Relaxed structures from a DFT study of interstitial H near the interface of Al2O3 on Si(001)

They can include metastable forms and reference structures, such as a clean host or a free molecule. Learned potentials proposed many of the starting structures, and made any amorphous part.

A periodic cell (Al54H5O93Si104, charge -1), relaxed in HSE06:
256
Lattice="10.8885 0 0 0 10.8885 0 0.0498 0.3116 31.9149" pbc="T T T"
O 1.439 4.232 0.119
O 4.027 6.971 0.258
Si 8.46 2.481 0.46
Si 5.971 10.42 0.477
Si 0.217 5.283 0.556
Si 5.134 5.835 0.597
Si 2.985 8.155 0.673
Si 7.703 8.758 0.674
Si 0.176 0.092 0.785
Si 2.523 3.157 0.772
H 1.147 9.817 1.036
Si 6.882 1.326 1.798
Si 1.336 6.943 1.848
Si 9.519 4.133 1.852
Si 6.789 6.961 1.875
Si 4.216 9.677 1.925
Si 9.44 9.721 1.921
Si 4.101 4.285 2.03
Si 1.38 1.584 2.073
Si 5.523 2.788 3.16
Si 8.192 5.569 3.172
Si 10.856 8.305 3.188
Si 2.822 0.163 3.256
Si 2.684 5.634 3.324
Si 5.466 8.278 3.334
Si 8.147 0.131 3.36
Si 10.835 2.888 3.359
Si 6.835 4.198 4.548
Si 1.384 9.662 4.545
Si 4.158 1.507 4.623
Si 9.536 6.932 4.585
Si 9.516 1.496 4.691
Si 1.352 4.242 4.67
Si 4.072 6.955 4.671
Si 6.818 9.632 4.697
Si 5.464 5.552 5.94
Si 0.039 0.119 5.956
Si 5.466 0.137 6.022
Si 2.751 2.856 5.965
Si 8.16 2.88 5.999
Si 10.886 5.604 6.002
Si 2.711 8.329 5.982
Si 8.198 8.269 5.999
Si 1.385 1.485 7.329
Si 4.105 4.219 7.32
Si 6.814 6.909 7.335
Si 9.569 9.658 7.326
Si 6.823 1.509 7.372
Si 9.532 4.231 7.354
Si 1.371 6.963 7.355
Si 4.076 9.667 7.355
Si 2.721 0.129 8.713
Si 8.213 0.133 8.693
Si 10.898 2.846 8.688
Si 5.446 2.877 8.701
Si 2.753 5.582 8.681
Si 8.178 5.58 8.716
Si 0.019 8.323 8.709
Si 5.453 8.29 8.687
Si 4.089 1.501 10.036
Si 1.378 4.219 10.026
Si 9.537 6.973 10.05
Si 6.839 9.654 10.033
Si 9.549 1.492 10.089
Si 6.819 4.218 10.069
Si 4.109 6.926 10.069
Si 1.361 9.667 10.096
Si 5.495 0.166 11.357
Si 2.715 2.838 11.386
Si 8.151 2.845 11.436
Si 0.019 5.603 11.361
Si 5.508 5.6 11.443
Si 2.732 8.282 11.417
Si 8.181 8.31 11.436
Si 10.891 0.129 11.48
Si 4.132 4.165 12.691
Si 9.515 4.281 12.7
Si 4.157 9.676 12.666
Si 1.376 1.511 12.812
Si 6.802 1.471 12.83
Si 1.353 6.92 12.777
Si 9.49 9.671 12.849
Si 6.876 6.955 12.852
Si 2.793 5.507 14.005
Si 10.812 2.932 14.056
Si 5.5 8.411 14.098
Si 2.833 10.983 14.055
Si 5.42 2.849 14.159
Si 8.25 5.561 14.219
Si 10.849 8.263 14.157
Si 8.12 11.025 14.27
Si 4.122 6.959 15.256
Si 1.41 4.18 15.361
Si 1.411 9.663 15.35
Si 9.467 1.647 15.516
Si 6.805 4.181 15.52
Si 4.072 1.464 15.554
Si 9.57 6.935 15.678
Si 6.738 9.675 15.712
Si 0.437 0.596 16.395
Si 2.128 2.273 16.565
Si 5.67 5.89 16.629
Si 2.641 8.128 16.604
Si 0.488 5.797 16.753
Si 7.921 2.717 17.039
Si 7.946 8.094 17.02
Si 5.566 0.426 17.091
O 1.538 7.011 17.135
O 6.832 6.894 17.262
O 6.935 1.374 17.505
H 0.125 0.296 17.82
H 4.896 5.337 17.756
O 3.553 8.711 17.787
O 2.158 2.344 18.227
O 0.407 5.036 18.201
O 8.485 8.745 18.389
O 8.248 3.349 18.462
O 5.16 0.371 18.723
Al 1.032 3.619 19.244
Al 1.583 0.846 19.292
O 1.462 10.027 19.276
Al 6.986 0.878 19.414
Al 3.706 8.256 19.443
O 8.743 0.601 19.607
O 2.466 4.663 19.595
O 5.408 7.613 19.57
O 0.307 2.043 19.664
O 5.37 4.702 19.82
Al 1.128 6.038 19.756
O 7.883 5.611 19.861
Al 8.606 9.623 19.933
Al 6.219 6.152 20.022
O 2.214 7.468 19.985
Al 7.608 3.771 20.143
O 10.66 7.192 20.102
O 6.548 2.297 20.305
O 6.868 10.147 20.301
Al 0.825 8.778 20.352
Al 4.411 11.077 20.412
O 2.866 1.033 20.512
Al 9.802 1.59 20.624
Al 3.868 4.42 20.58
O 0.245 4.66 20.567
Al 9.086 6.628 20.714
O 4.262 9.382 20.692
O 10.138 9.618 20.788
Al 6.006 8.682 20.977
O 9.036 3.118 21.15
O 8.048 8.102 21.091
O 4.102 3.021 21.617
O 6.058 6.648 21.758
O 5.206 0.723 21.906
O 10.606 0.924 22.024
O 6.903 4.058 22.043
O 3.378 5.49 22.004
Al 2.79 1.886 22.071
Al 5.819 2.497 22.059
Al 10.416 4.423 22.141
O 1.333 9.205 22.103
O 9.059 5.669 22.226
O 1.51 3.104 22.375
Al 10.588 10.029 22.506
Al 4.618 6.48 22.739
O 6.208 9.137 22.746
O 7.325 1.676 22.901
Al 8.168 8.453 22.911
Al 6.643 10.931 22.898
Al 8.299 3.114 22.965
Al 2.152 4.63 22.978
O 0.698 5.591 23.041
Al 7.2 5.561 23.096
O 3.944 7.983 23.234
O 9.959 8.287 23.177
O 8.366 10.248 23.154
O 2.153 0.879 23.35
O 10.045 3.151 23.424
Al 2.381 8.776 23.405
Al 0.413 1.79 23.507
O 5.247 2.732 23.944
O 5.463 5.565 23.948
Al 10.875 6.976 23.937
O 7.613 7.12 23.938
O 10.725 10.823 24.231
O 7.928 4.333 24.311
Al 4.931 9.184 24.273
O 2.976 4.13 24.431
O 5.681 10.833 24.479
O 1.436 7.827 24.556
Al 4.738 4.212 24.695
O 3.148 9.743 24.734
Al 9.091 10.525 24.787
Al 2.087 0.436 25.138
Al 5.039 1.434 25.082
O 1.02 2.071 25.284
O 10.226 6.106 25.327
O 8.37 9.094 25.532
Al 8.85 5.021 25.614
Al 7.325 7.657 25.624
O 5.63 8.252 25.615
O 3.415 1.57 25.696
Al 2.309 3.148 25.848
O 8.421 0.666 26.056
Al 1.971 8.46 26.185
O 5.859 2.103 26.515
O 4.528 4.43 26.462
O 1.853 4.918 26.548
O 7.724 6.098 26.453
O 1.423 10.203 26.506
O 9.885 4.181 26.818
O 3.429 7.464 26.781
Al 0.278 5.717 26.868
Al 7.33 1.446 27.138
Al 3.388 5.732 27.055
O 0.727 7.5 27.091
Al 8.088 9.819 27.2
Al 5.158 8.147 27.413
O 7.205 8.308 27.573
O 9.777 9.755 27.64
O 2.798 2.985 27.707
Al 4.77 2.966 27.663
Al 9.723 2.921 28.034
Al 0.447 10.693 27.987
O 6.998 10.942 28.136
O 7.985 2.671 28.163
Al 7.595 6.631 28.177
Al 10.498 8.233 28.233
O 5.66 6.613 28.31
O 4.686 9.493 28.337
O 10.61 1.434 28.468
O 0.507 5.318 28.646
O 9.381 6.991 28.607
O 4.514 1.486 28.787
Al 1.895 4.281 28.836
O 3.329 5.336 28.84
O 5.651 3.866 28.926
O 2.033 11.099 28.922
Al 2.786 1.715 28.97
Al 5.439 10.821 29.093
O 7.981 5.263 29.291
O 0.534 9.229 29.272
Al 5.011 5.448 29.441
Al 7.324 3.669 29.525
Al 9.826 5.453 29.616
O 9.948 3.567 29.666
O 1.662 2.82 29.865
Al 10.873 2.106 30.281
Al 1.601 10.077 30.292
O 5.689 10.911 30.819
O 0.625 0.495 31.052
O 7.55 3.147 31.133
O 5.529 5.534 31.064
O 10.372 6.065 31.152
H 8.194 8.672 31.218
O 2.676 9.168 31.189
H 3.35 2.788 31.613
O 9.851 1.977 31.815

A periodic cell (Al54H5O93Si104, charge -1), relaxed in HSE06:
256
Lattice="10.8885 0 0 0 10.8885 0 0.0498 0.3116 31.9149" pbc="T T T"
O 1.452 4.25 0.061
O 4.056 7.043 0.167
Si 8.466 2.504 0.491
Si 0.23 5.297 0.533
Si 6 10.439 0.498
Si 5.126 5.878 0.557
Si 3.05 8.254 0.62
Si 0.105 0.103 0.734
Si 2.537 3.181 0.736
Si 7.719 8.773 0.683
H 1.061 9.802 0.95
Si 6.891 1.351 1.817
Si 1.369 7.003 1.766
Si 9.549 4.153 1.859
Si 6.794 6.972 1.86
Si 9.434 9.742 1.943
Si 1.387 1.574 2.003
Si 4.097 4.328 2.003
Si 4.262 9.699 1.957
Si 5.524 2.829 3.145
Si 2.83 0.187 3.234
Si 8.206 5.588 3.162
Si 10.883 8.323 3.16
Si 10.868 2.882 3.335
Si 2.685 5.683 3.286
Si 5.497 8.287 3.346
Si 8.15 0.154 3.378
Si 6.849 4.221 4.539
Si 1.401 9.68 4.529
Si 4.163 1.537 4.603
Si 1.37 4.267 4.636
Si 9.558 6.955 4.564
Si 9.54 1.515 4.686
Si 4.081 6.971 4.661
Si 6.835 9.647 4.71
Si 0.059 0.134 5.948
Si 2.766 2.888 5.949
Si 5.478 5.572 5.931
Si 5.471 0.162 6.008
Si 8.179 2.902 5.987
Si 0.013 5.62 5.98
Si 8.227 8.287 5.995
Si 2.728 8.351 5.971
Si 1.404 1.509 7.314
Si 4.124 4.238 7.313
Si 9.55 4.253 7.343
Si 6.834 6.929 7.324
Si 1.388 6.979 7.338
Si 4.09 9.69 7.347
Si 9.593 9.676 7.324
Si 6.84 1.528 7.357
Si 2.738 0.153 8.704
Si 8.232 0.153 8.682
Si 0.028 2.867 8.677
Si 5.466 2.895 8.691
Si 2.772 5.603 8.671
Si 8.197 5.6 8.707
Si 0.042 8.338 8.702
Si 5.474 8.312 8.676
Si 4.111 1.52 10.028
Si 1.399 4.238 10.018
Si 9.558 6.991 10.042
Si 6.861 9.673 10.026
Si 9.569 1.511 10.079
Si 6.84 4.237 10.06
Si 4.13 6.947 10.059
Si 1.383 9.686 10.086
Si 5.518 0.185 11.35
Si 2.738 2.857 11.378
Si 8.172 2.864 11.427
Si 0.04 5.621 11.354
Si 5.529 5.619 11.434
Si 2.756 8.302 11.409
Si 8.205 8.328 11.429
Si 0.023 0.148 11.47
Si 4.156 4.184 12.685
Si 9.537 4.297 12.693
Si 4.181 9.694 12.66
Si 1.399 1.527 12.804
Si 6.825 1.49 12.824
Si 1.377 6.939 12.769
Si 6.899 6.972 12.845
Si 9.515 9.688 12.842
Si 10.835 2.948 14.047
Si 2.817 5.526 13.998
Si 2.857 11.001 14.049
Si 5.524 8.428 14.092
Si 5.447 2.87 14.155
Si 8.274 5.577 14.214
Si 10.875 8.281 14.153
Si 8.145 0.154 14.262
Si 4.151 6.973 15.252
Si 1.442 9.676 15.349
Si 1.434 4.197 15.351
Si 4.098 1.482 15.549
Si 9.493 1.661 15.509
Si 6.832 4.199 15.523
Si 9.595 6.948 15.671
Si 6.764 9.691 15.704
Si 0.465 0.611 16.387
Si 2.151 2.292 16.555
Si 5.696 5.909 16.634
Si 2.672 8.138 16.604
Si 0.515 5.811 16.746
Si 7.952 2.729 17.035
Si 7.973 8.11 17.012
Si 5.594 0.441 17.083
O 1.565 7.025 17.133
O 6.85 6.921 17.267
O 6.966 1.385 17.5
H 0.158 0.319 17.815
H 4.921 5.358 17.762
O 3.584 8.708 17.794
O 2.172 2.362 18.217
O 0.439 5.05 18.196
O 8.519 8.759 18.38
O 8.282 3.348 18.465
O 5.191 0.386 18.717
Al 1.05 3.631 19.244
Al 1.603 0.859 19.278
O 1.479 10.038 19.285
Al 7.02 0.886 19.403
Al 3.724 8.262 19.452
O 8.777 0.603 19.601
O 2.485 4.667 19.613
O 5.42 7.602 19.621
O 0.332 2.054 19.669
O 5.391 4.703 19.826
Al 1.148 6.047 19.752
O 7.91 5.604 19.864
Al 8.639 9.625 19.925
O 2.235 7.476 19.992
Al 7.639 3.767 20.144
Al 6.249 6.144 20.062
O 10.682 7.205 20.093
O 6.577 2.297 20.305
O 6.902 10.155 20.291
Al 4.436 0.218 20.404
Al 0.848 8.783 20.356
O 2.891 1.062 20.494
Al 9.829 1.592 20.623
Al 3.892 4.424 20.59
O 0.248 4.68 20.558
Al 9.118 6.617 20.708
O 4.279 9.411 20.677
O 10.158 9.618 20.804
Al 6.016 8.721 20.963
O 8.073 8.097 21.081
O 9.066 3.119 21.154
O 4.132 3.027 21.636
O 6.112 6.597 21.803
O 5.237 0.727 21.906
O 10.624 0.92 22.024
O 3.41 5.494 22.015
Al 2.795 1.912 22.052
Al 5.853 2.493 22.066
O 6.932 4.047 22.052
Al 10.451 4.424 22.146
O 1.369 9.203 22.112
O 9.089 5.675 22.231
O 1.518 3.129 22.352
Al 10.631 10.028 22.515
O 6.209 9.136 22.726
Al 4.659 6.456 22.768
O 7.37 1.662 22.896
Al 8.204 8.432 22.887
Al 6.665 10.927 22.905
Al 8.329 3.114 22.963
Al 2.177 4.638 22.983
O 0.724 5.601 23.051
Al 7.225 5.563 23.106
O 9.994 8.293 23.179
O 8.347 10.207 23.232
O 2.165 0.896 23.323
O 3.981 7.957 23.255
O 10.073 3.15 23.43
Al 2.428 8.766 23.408
Al 0.418 1.78 23.517
O 5.305 2.717 23.972
O 5.489 5.548 23.994
Al 10.906 6.984 23.952
O 7.649 7.14 23.956
O 10.721 10.834 24.226
O 7.969 4.34 24.303
Al 4.979 9.175 24.273
O 2.998 4.104 24.419
O 5.737 10.823 24.491
O 1.469 7.839 24.571
Al 4.752 4.184 24.715
O 3.215 9.77 24.689
Al 9.115 10.482 24.828
Al 2.162 0.446 25.086
Al 5.088 1.416 25.102
O 1.055 2.05 25.285
O 10.259 6.144 25.354
Al 8.88 5.049 25.599
O 5.702 8.276 25.635
O 3.457 1.57 25.697
Al 7.395 7.67 25.652
O 8.538 9.043 25.675
Al 2.322 3.158 25.863
O 8.528 0.597 26.169
Al 1.99 8.424 26.207
O 7.721 6.081 26.434
O 1.433 10.208 26.407
O 4.485 4.329 26.486
O 1.854 4.915 26.522
O 5.878 2.01 26.576
O 9.884 4.212 26.811
O 3.466 7.424 26.761
Al 0.287 5.729 26.92
Al 3.384 5.688 27.075
Al 7.361 1.369 27.193
O 0.796 7.509 27.177
Al 8.223 9.752 27.344
Al 5.187 8.098 27.413
O 7.262 8.269 27.647
O 2.73 2.893 27.736
Al 4.726 2.856 27.696
Al 0.417 10.85 27.746
O 9.934 9.711 27.914
Al 9.703 2.963 28.005
O 7.983 2.648 28.171
Al 7.624 6.572 28.163
O 7.057 10.878 28.215
O 10.631 1.507 28.324
O 5.662 6.538 28.267
O 4.71 9.431 28.35
O 9.447 6.865 28.509
Al 10.633 8.13 28.472
O 0.542 5.225 28.676
O 4.421 1.353 28.782
O 3.331 5.258 28.85
Al 2.684 1.536 28.95
Al 1.912 4.178 28.912
O 1.831 10.915 28.879
O 5.624 3.77 28.953
Al 5.452 10.75 29.13
O 7.967 5.222 29.293
Al 5.021 5.388 29.426
Al 7.311 3.626 29.54
Al 9.828 5.396 29.615
O 9.926 3.522 29.668
O 1.647 2.684 29.904
O 0.538 8.61 29.863
Al 10.833 2.069 30.276
Al 1.457 9.922 30.348
O 5.734 10.924 30.836
O 0.468 0.422 30.975
O 5.532 5.533 31.045
O 7.559 3.138 31.153
O 10.307 6.005 31.159
H 8.216 8.704 31.225
O 2.835 9.463 31.225
H 3.392 2.852 31.576
O 9.855 1.982 31.845

A periodic cell (Al54H4O93Si104), relaxed in r2SCAN:
255
Lattice="10.8885 0 0 0 10.8885 0 0.0498 0.3116 31.9149" pbc="T T T"
O 1.406 4.192 0.103
O 3.998 7.005 0.165
Si 8.346 2.554 0.525
Si 5.966 10.403 0.466
Si 0.209 5.27 0.551
Si 5.105 5.863 0.562
Si 7.706 8.738 0.627
Si 10.706 0.467 0.694
Si 2.526 3.142 0.737
Si 2.98 8.134 0.771
Si 6.84 1.306 1.82
Si 9.487 9.679 1.847
Si 9.515 4.145 1.871
Si 1.343 6.885 1.889
Si 6.783 6.955 1.851
Si 1.394 1.544 2.03
Si 4.093 4.287 1.998
Si 4.255 9.649 1.962
Si 2.813 0.119 3.248
Si 5.498 2.792 3.161
Si 8.173 5.569 3.174
Si 10.883 8.293 3.186
Si 8.188 0.108 3.325
Si 10.847 2.857 3.349
Si 2.696 5.596 3.349
Si 5.497 8.255 3.359
Si 4.132 1.501 4.609
Si 6.826 4.188 4.551
Si 9.524 6.934 4.574
Si 1.384 9.644 4.563
Si 9.525 1.476 4.686
Si 1.351 4.215 4.678
Si 4.082 6.935 4.68
Si 6.851 9.621 4.691
Si 0.037 0.104 5.968
Si 5.467 0.128 5.995
Si 2.742 2.835 5.981
Si 8.159 2.864 5.989
Si 5.465 5.535 5.956
Si 10.88 5.596 5.989
Si 2.717 8.307 5.989
Si 8.205 8.26 6.014
Si 1.381 1.467 7.344
Si 4.101 4.201 7.329
Si 9.528 4.22 7.347
Si 6.816 6.896 7.343
Si 9.571 9.644 7.342
Si 4.084 9.656 7.347
Si 6.817 1.495 7.363
Si 1.368 6.944 7.355
Si 2.726 0.11 8.717
Si 8.204 0.121 8.695
Si 10.891 2.836 8.692
Si 5.445 2.86 8.705
Si 2.747 5.565 8.687
Si 8.178 5.563 8.721
Si 0.021 8.305 8.717
Si 5.451 8.277 8.692
Si 4.088 1.486 10.042
Si 1.371 4.206 10.035
Si 6.834 9.642 10.041
Si 9.54 1.48 10.093
Si 6.817 4.202 10.075
Si 4.104 6.913 10.074
Si 9.535 6.958 10.057
Si 1.363 9.649 10.102
Si 5.489 0.151 11.368
Si 2.71 2.823 11.39
Si 8.146 2.83 11.447
Si 5.503 5.585 11.448
Si 10.901 5.589 11.375
Si 2.728 8.265 11.428
Si 8.177 8.296 11.442
Si 10.886 0.114 11.481
Si 4.127 4.15 12.697
Si 9.508 4.266 12.714
Si 4.149 9.661 12.677
Si 1.37 1.496 12.814
Si 6.798 1.454 12.842
Si 1.347 6.906 12.79
Si 6.87 6.941 12.86
Si 9.485 9.656 12.857
Si 2.788 5.491 14.015
Si 10.81 2.917 14.065
Si 5.494 8.398 14.107
Si 2.819 10.965 14.064
Si 5.412 2.832 14.167
Si 8.239 5.547 14.233
Si 10.84 8.249 14.172
Si 8.116 11.008 14.286
Si 4.11 6.952 15.262
Si 1.408 4.166 15.374
Si 1.393 9.654 15.371
Si 9.462 1.637 15.528
Si 6.787 4.169 15.532
Si 4.063 1.444 15.562
Si 9.561 6.918 15.694
Si 6.728 9.656 15.728
Si 0.419 0.581 16.427
Si 2.126 2.257 16.579
Si 5.647 5.877 16.641
Si 2.631 8.12 16.616
Si 0.482 5.782 16.764
Si 7.913 2.711 17.044
Si 7.934 8.072 17.039
Si 5.553 0.408 17.102
O 1.537 6.996 17.169
O 6.821 6.863 17.293
O 6.926 1.366 17.513
H 4.848 5.332 17.754
O 3.563 8.716 17.78
H 0.101 0.286 17.852
O 2.183 2.332 18.241
O 0.392 5.013 18.208
O 8.478 8.73 18.406
O 8.245 3.348 18.466
O 5.152 0.357 18.737
Al 1.052 3.611 19.245
Al 1.593 0.835 19.294
O 1.495 10.011 19.261
Al 6.988 0.877 19.414
Al 3.72 8.264 19.439
O 5.428 7.635 19.538
O 8.75 0.607 19.601
O 2.495 4.667 19.555
O 0.319 2.038 19.673
Al 1.152 6.037 19.744
O 5.415 4.697 19.809
O 7.906 5.624 19.847
Al 8.618 9.632 19.936
Al 6.241 6.171 19.975
O 2.239 7.463 19.99
Al 7.596 3.784 20.138
O 10.679 7.192 20.09
O 6.554 2.293 20.311
Al 0.843 8.773 20.342
O 6.875 10.157 20.321
Al 4.411 11.064 20.425
O 2.866 1.019 20.523
Al 3.892 4.422 20.548
Al 9.805 1.599 20.623
O 0.295 4.657 20.582
Al 9.099 6.644 20.699
O 4.269 9.368 20.715
O 10.161 9.63 20.777
Al 6.019 8.674 20.98
O 9.044 3.134 21.148
O 8.068 8.116 21.091
O 4.113 3.027 21.594
O 6.065 6.67 21.725
O 5.2 0.726 21.923
O 10.598 0.935 22.039
O 6.907 4.068 22.037
O 3.388 5.49 21.98
Al 2.817 1.882 22.072
Al 5.823 2.502 22.052
Al 10.413 4.439 22.133
O 1.353 9.21 22.092
O 9.065 5.687 22.219
O 1.531 3.095 22.393
Al 10.612 10.034 22.499
Al 4.624 6.489 22.708
O 6.228 9.138 22.754
O 7.33 1.683 22.906
Al 8.184 8.463 22.905
Al 6.658 10.934 22.897
Al 8.305 3.119 22.964
Al 2.162 4.641 22.965
O 0.705 5.597 23.04
Al 7.21 5.574 23.079
O 3.956 7.986 23.232
O 9.975 8.296 23.166
O 8.386 10.258 23.165
O 2.167 0.874 23.346
O 10.052 3.174 23.428
Al 2.393 8.774 23.397
Al 0.431 1.822 23.491
O 5.235 2.745 23.928
O 5.474 5.587 23.927
Al 10.883 6.983 23.925
O 7.631 7.127 23.933
O 10.774 10.798 24.246
O 7.92 4.34 24.308
Al 4.945 9.184 24.268
O 2.977 4.168 24.443
O 5.694 10.834 24.486
O 1.444 7.825 24.553
Al 4.751 4.236 24.678
O 3.146 9.731 24.751
Al 9.126 10.527 24.789
Al 2.072 0.428 25.122
Al 5.036 1.438 25.059
O 1.012 2.081 25.28
O 10.229 6.12 25.323
O 8.403 9.095 25.547
Al 8.849 5.032 25.6
Al 7.342 7.665 25.613
O 5.649 8.261 25.615
O 3.413 1.564 25.676
Al 2.319 3.136 25.827
O 8.458 0.681 26.057
Al 1.993 8.478 26.169
O 4.561 4.455 26.45
O 5.867 2.112 26.488
O 7.732 6.111 26.458
O 1.445 10.219 26.531
O 1.858 4.91 26.607
O 9.882 4.193 26.809
O 3.444 7.481 26.767
Al 0.274 5.742 26.859
Al 3.421 5.753 27.031
Al 7.334 1.45 27.111
O 0.739 7.517 27.091
Al 8.105 9.825 27.206
Al 5.171 8.164 27.408
Al 4.791 2.98 27.635
O 7.205 8.329 27.591
O 2.838 2.976 27.677
O 9.791 9.773 27.669
Al 9.705 2.932 28.006
Al 0.466 10.699 27.981
O 7.003 10.952 28.125
O 7.974 2.672 28.158
Al 7.595 6.65 28.178
Al 10.512 8.241 28.242
O 5.664 6.624 28.305
O 10.623 1.452 28.441
O 4.667 9.493 28.352
O 0.48 5.33 28.647
O 9.377 7.016 28.624
Al 1.9 4.311 28.726
O 4.546 1.493 28.774
O 3.332 5.36 28.818
O 5.645 3.877 28.919
Al 2.826 1.735 28.96
O 2.024 11.138 28.988
Al 5.448 10.825 29.076
O 7.983 5.267 29.288
O 0.563 9.227 29.289
Al 5.003 5.46 29.425
Al 7.311 3.678 29.508
Al 9.817 5.471 29.613
O 9.932 3.555 29.672
O 1.678 2.862 29.814
Al 10.926 2.147 30.175
Al 1.549 10.123 30.337
O 5.668 10.903 30.814
O 0.548 0.543 31.086
O 7.535 3.159 31.126
O 5.53 5.538 31.05
O 10.357 6.072 31.16
H 8.164 8.653 31.159
O 2.455 9.331 31.482
H 3.35 2.775 31.571
O 9.78 1.979 31.875
